Relaxed structures from a DFT study of cyclo[CCHCHCHCH] adsorbed on Al/Ir-terminated IrAl(110)

They can include metastable forms and reference structures, such as a clean host or a free molecule. Learned potentials proposed many of the starting structures, and made any amorphous part.

A slab (Al32C5H4Ir32), relaxed in rev-vdW-DF2 with the first 32 atoms held:
73
Lattice="10.4141 0 0 -3.4714 9.8185 0 0 0 22.5" pbc="T T F"
Ir 0.868 1.227 6
Al 3.471 1.227 6
Ir 6.075 1.227 6
Al 8.678 1.227 6
Al 0 3.682 6
Ir 2.603 3.682 6
Al 5.207 3.682 6
Ir 7.81 3.682 6
Ir -0.868 6.136 6
Al 1.736 6.136 6
Ir 4.339 6.136 6
Al 6.943 6.136 6
Al -1.736 8.591 6
Ir 0.868 8.591 6
Al 3.471 8.591 6
Ir 6.075 8.591 6
Al 0 0 8.126
Ir 2.603 0 8.126
Al 5.207 0 8.126
Ir 7.81 0 8.126
Ir -0.868 2.455 8.126
Al 1.736 2.455 8.126
Ir 4.339 2.455 8.126
Al 6.943 2.455 8.126
Al -1.736 4.909 8.126
Ir 0.868 4.909 8.126
Al 3.471 4.909 8.126
Ir 6.075 4.909 8.126
Ir -2.603 7.364 8.126
Al 0 7.364 8.126
Ir 2.603 7.364 8.126
Al 5.207 7.364 8.126
Ir 0.896 1.212 10.221
Al 8.68 1.222 10.25
Ir 6.059 1.259 10.213
Ir 2.617 3.667 10.227
Ir 7.807 3.684 10.198
Ir -0.875 6.136 10.194
Al 1.739 6.146 10.244
Ir 4.345 6.133 10.196
Ir 0.842 8.602 10.199
Ir 6.08 8.588 10.2
Al 3.483 1.236 10.302
Al -0.004 3.677 10.275
Al 5.21 3.684 10.3
Al 6.939 6.13 10.26
Al -1.748 8.573 10.29
Al 3.47 8.595 10.277
Ir 7.851 0.008 12.273
Ir 9.513 2.42 12.261
Ir 6.095 4.926 12.287
Ir 0.885 4.959 12.251
Ir 2.598 7.336 12.268
Ir 7.784 7.323 12.281
Ir 4.336 2.357 12.42
Ir -0.811 9.807 12.351
Al 1.826 9.768 12.443
Al 1.637 2.51 12.513
Al 6.921 2.453 12.546
Al -1.711 4.885 12.507
Al 3.515 4.906 12.458
Al -0.012 7.366 12.504
Al 5.187 7.375 12.534
Al -3.436 9.802 12.533
C 3.153 2.011 14.117
C 2.902 0.581 14.473
C 2.128 2.738 14.782
H 2.028 3.825 14.791
H 0.289 9.798 14.796
C 1.735 0.556 15.358
C 1.292 1.84 15.545
H -2.121 9.475 15.838
H 0.435 2.151 16.141

A slab (Al32C5H4Ir32), relaxed in rev-vdW-DF2 with the first 32 atoms held:
73
Lattice="10.4141 0 0 -3.4714 9.8185 0 0 0 22.5" pbc="T T F"
Ir 0.868 1.227 6
Al 3.471 1.227 6
Ir 6.075 1.227 6
Al 8.678 1.227 6
Al 0 3.682 6
Ir 2.603 3.682 6
Al 5.207 3.682 6
Ir 7.81 3.682 6
Ir -0.868 6.136 6
Al 1.736 6.136 6
Ir 4.339 6.136 6
Al 6.943 6.136 6
Al -1.736 8.591 6
Ir 0.868 8.591 6
Al 3.471 8.591 6
Ir 6.075 8.591 6
Al 0 0 8.126
Ir 2.603 0 8.126
Al 5.207 0 8.126
Ir 7.81 0 8.126
Ir -0.868 2.455 8.126
Al 1.736 2.455 8.126
Ir 4.339 2.455 8.126
Al 6.943 2.455 8.126
Al -1.736 4.909 8.126
Ir 0.868 4.909 8.126
Al 3.471 4.909 8.126
Ir 6.075 4.909 8.126
Ir -2.603 7.364 8.126
Al 0 7.364 8.126
Ir 2.603 7.364 8.126
Al 5.207 7.364 8.126
Ir 0.864 1.223 10.195
Al 3.475 1.228 10.245
Ir 6.08 1.228 10.193
Ir 2.581 3.693 10.198
Ir 7.812 3.677 10.193
Ir -0.838 6.129 10.226
Al 6.943 6.133 10.244
Ir 4.322 6.153 10.198
Ir 0.885 8.566 10.225
Ir 6.077 8.596 10.195
Al 8.68 1.226 10.258
Al -0.009 3.665 10.281
Al 5.198 3.688 10.278
Al 1.733 6.139 10.32
Al -1.725 8.583 10.291
Al 3.484 8.605 10.281
Ir 2.625 0.048 12.267
Ir 7.83 0.035 12.277
Ir 4.329 2.434 12.267
Ir 9.52 2.425 12.277
Ir 0.936 4.846 12.349
Ir 6.091 4.925 12.266
Ir 2.686 7.321 12.349
Ir 7.771 7.327 12.267
Al -1.723 4.897 12.446
Al 1.751 9.81 12.447
Al 1.729 2.447 12.505
Al 6.922 2.469 12.511
Al 5.212 7.372 12.506
Al -3.448 9.802 12.499
Al 3.544 4.858 12.574
Al -0.182 7.491 12.79
C 0.979 6.667 14.16
C 0.951 5.25 14.528
C 2.306 7.167 14.525
H 0.033 4.783 14.895
H 2.439 8.187 14.896
C 2.236 4.941 15.178
C 3.026 6.059 15.176
H 2.5 3.968 15.593
H 4.032 6.135 15.591

A slab (Al32C5H4Ir32), relaxed in rev-vdW-DF2 with the first 32 atoms held:
73
Lattice="10.4141 0 0 -3.4714 9.8185 0 0 0 22.5" pbc="T T F"
Ir 0.868 1.227 6
Al 3.471 1.227 6
Ir 6.075 1.227 6
Al 8.678 1.227 6
Al 0 3.682 6
Ir 2.603 3.682 6
Al 5.207 3.682 6
Ir 7.81 3.682 6
Ir -0.868 6.136 6
Al 1.736 6.136 6
Ir 4.339 6.136 6
Al 6.943 6.136 6
Al -1.736 8.591 6
Ir 0.868 8.591 6
Al 3.471 8.591 6
Ir 6.075 8.591 6
Al 0 0 8.126
Ir 2.603 0 8.126
Al 5.207 0 8.126
Ir 7.81 0 8.126
Ir -0.868 2.455 8.126
Al 1.736 2.455 8.126
Ir 4.339 2.455 8.126
Al 6.943 2.455 8.126
Al -1.736 4.909 8.126
Ir 0.868 4.909 8.126
Al 3.471 4.909 8.126
Ir 6.075 4.909 8.126
Ir -2.603 7.364 8.126
Al 0 7.364 8.126
Ir 2.603 7.364 8.126
Al 5.207 7.364 8.126
Ir 6.065 1.213 10.18
Ir 0.829 1.257 10.227
Ir 2.608 3.679 10.204
Ir 7.813 3.686 10.211
Ir -0.86 6.142 10.193
Ir 4.382 6.102 10.227
Ir 0.868 8.591 10.196
Ir 6.074 8.59 10.197
Al 3.454 1.224 10.26
Al 8.675 1.224 10.284
Al 0.001 3.684 10.315
Al 5.206 3.68 10.299
Al 1.756 6.141 10.255
Al 6.948 6.135 10.294
Al -1.731 8.616 10.261
Al 3.47 8.563 10.261
Ir 2.605 0.019 12.279
Ir 4.311 2.404 12.279
Al 6.872 2.379 12.343
Ir 0.934 4.958 12.276
Ir 2.615 7.341 12.278
Ir -2.589 7.434 12.256
Ir 4.315 9.762 12.256
Ir 9.497 2.424 12.364
Ir 6.136 4.902 12.375
Al -1.609 5.019 12.422
Al -0.004 0.019 12.528
Al 1.706 2.467 12.527
Al 3.528 4.898 12.533
Al 5.214 7.34 12.523
Al 0.031 7.413 12.534
Al 1.721 9.77 12.551
C 7.463 4.342 13.955
C 8.204 3.014 14.16
H 7.542 2.149 14.402
C 8.033 5.203 14.911
H 7.769 6.257 15.01
C 9.119 3.229 15.286
H -0.678 2.442 15.714
C -1.403 4.527 15.713
H -0.824 4.992 16.51

A slab (Al32C5H4Ir32), relaxed in rev-vdW-DF2 with the first 32 atoms held:
73
Lattice="10.4141 0 0 -3.4714 9.8185 0 0 0 22.5" pbc="T T F"
Ir 0.868 1.227 6
Al 3.471 1.227 6
Ir 6.075 1.227 6
Al 8.678 1.227 6
Al 0 3.682 6
Ir 2.603 3.682 6
Al 5.207 3.682 6
Ir 7.81 3.682 6
Ir -0.868 6.136 6
Al 1.736 6.136 6
Ir 4.339 6.136 6
Al 6.943 6.136 6
Al -1.736 8.591 6
Ir 0.868 8.591 6
Al 3.471 8.591 6
Ir 6.075 8.591 6
Al 0 0 8.126
Ir 2.603 0 8.126
Al 5.207 0 8.126
Ir 7.81 0 8.126
Ir -0.868 2.455 8.126
Al 1.736 2.455 8.126
Ir 4.339 2.455 8.126
Al 6.943 2.455 8.126
Al -1.736 4.909 8.126
Ir 0.868 4.909 8.126
Al 3.471 4.909 8.126
Ir 6.075 4.909 8.126
Ir -2.603 7.364 8.126
Al 0 7.364 8.126
Ir 2.603 7.364 8.126
Al 5.207 7.364 8.126
Ir 0.872 1.225 10.193
Ir 6.076 1.23 10.192
Ir 2.607 3.691 10.211
Ir 7.818 3.676 10.183
Ir -0.87 6.134 10.192
Ir 0.883 8.58 10.191
Ir 6.068 8.585 10.211
Al 3.473 1.224 10.263
Al 8.686 1.232 10.256
Al -0.001 3.673 10.256
Al 5.202 3.688 10.26
Al 1.734 6.14 10.296
Al 6.935 6.14 10.26
Ir 4.314 6.155 10.251
Al -1.732 8.591 10.263
Al 3.467 8.592 10.297
Ir 6.097 4.894 12.239
Ir 2.601 0.002 12.264
Ir 7.833 0.044 12.254
Ir -0.864 2.452 12.273
Ir 4.341 2.453 12.265
Ir 0.834 4.873 12.254
Ir -2.601 7.363 12.265
Ir 2.507 7.432 12.361
Al 0.018 0.009 12.504
Al 5.197 0.027 12.499
Al 1.734 2.435 12.504
Al 6.952 2.467 12.513
Al 8.67 4.896 12.513
Al -0.029 7.364 12.499
Al 3.504 4.885 12.661
Al 5.241 7.341 12.662
C 3.352 6.835 14.149
H 2.266 4.98 14.769
C 3.213 5.529 14.761
C 4.537 7.402 14.761
H 4.738 8.478 14.769
C 4.24 5.364 15.756
C 5.036 6.49 15.755
H 4.347 4.497 16.406
H 5.888 6.679 16.406

A slab (Al32C5H4Ir32), relaxed in rev-vdW-DF2 with the first 32 atoms held:
73
Lattice="10.4141 0 0 -3.4714 9.8185 0 0 0 22.5" pbc="T T F"
Ir 0.868 1.227 6
Al 3.471 1.227 6
Ir 6.075 1.227 6
Al 8.678 1.227 6
Al 0 3.682 6
Ir 2.603 3.682 6
Al 5.207 3.682 6
Ir 7.81 3.682 6
Ir -0.868 6.136 6
Al 1.736 6.136 6
Ir 4.339 6.136 6
Al 6.943 6.136 6
Al -1.736 8.591 6
Ir 0.868 8.591 6
Al 3.471 8.591 6
Ir 6.075 8.591 6
Al 0 0 8.126
Ir 2.603 0 8.126
Al 5.207 0 8.126
Ir 7.81 0 8.126
Ir -0.868 2.455 8.126
Al 1.736 2.455 8.126
Ir 4.339 2.455 8.126
Al 6.943 2.455 8.126
Al -1.736 4.909 8.126
Ir 0.868 4.909 8.126
Al 3.471 4.909 8.126
Ir 6.075 4.909 8.126
Ir -2.603 7.364 8.126
Al 0 7.364 8.126
Ir 2.603 7.364 8.126
Al 5.207 7.364 8.126
Ir 0.875 1.226 10.196
Ir 6.101 1.226 10.208
Ir 2.652 3.664 10.243
Ir 7.818 3.694 10.184
Ir -0.862 6.123 10.19
Ir 4.311 6.149 10.236
Al -1.767 8.572 10.248
Ir 0.862 8.557 10.178
Ir 6.028 8.627 10.233
Al 3.472 1.247 10.286
Al 8.705 1.254 10.274
Al 0.029 3.69 10.258
Al 5.203 3.68 10.32
Al 1.749 6.124 10.329
Al 6.935 6.144 10.269
Al 3.47 8.574 10.305
Ir -0.943 9.783 12.236
Al 1.647 9.758 12.184
Ir -0.804 2.496 12.265
Ir 0.873 4.869 12.304
Ir 6.111 4.925 12.296
Ir -2.599 7.352 12.277
Ir 4.342 2.388 12.434
Al 7.014 2.535 12.359
Al -0.024 7.273 12.436
Ir 2.654 7.423 12.436
Ir 4.368 9.815 12.397
Al 10.408 0.001 12.532
Al 5.259 7.34 12.49
Al 1.765 2.441 12.566
Al -1.717 4.926 12.585
Al 3.479 4.894 12.553
C 5.285 1.149 13.965
C 6.784 1.022 14.146
C 1.334 9.687 14.349
C 2.409 8.665 14.473
H 0.268 9.452 14.471
C 3.659 9.468 14.464
H 7.35 1.844 14.607
H 4.491 9.2 15.117
H 2.307 7.853 15.198
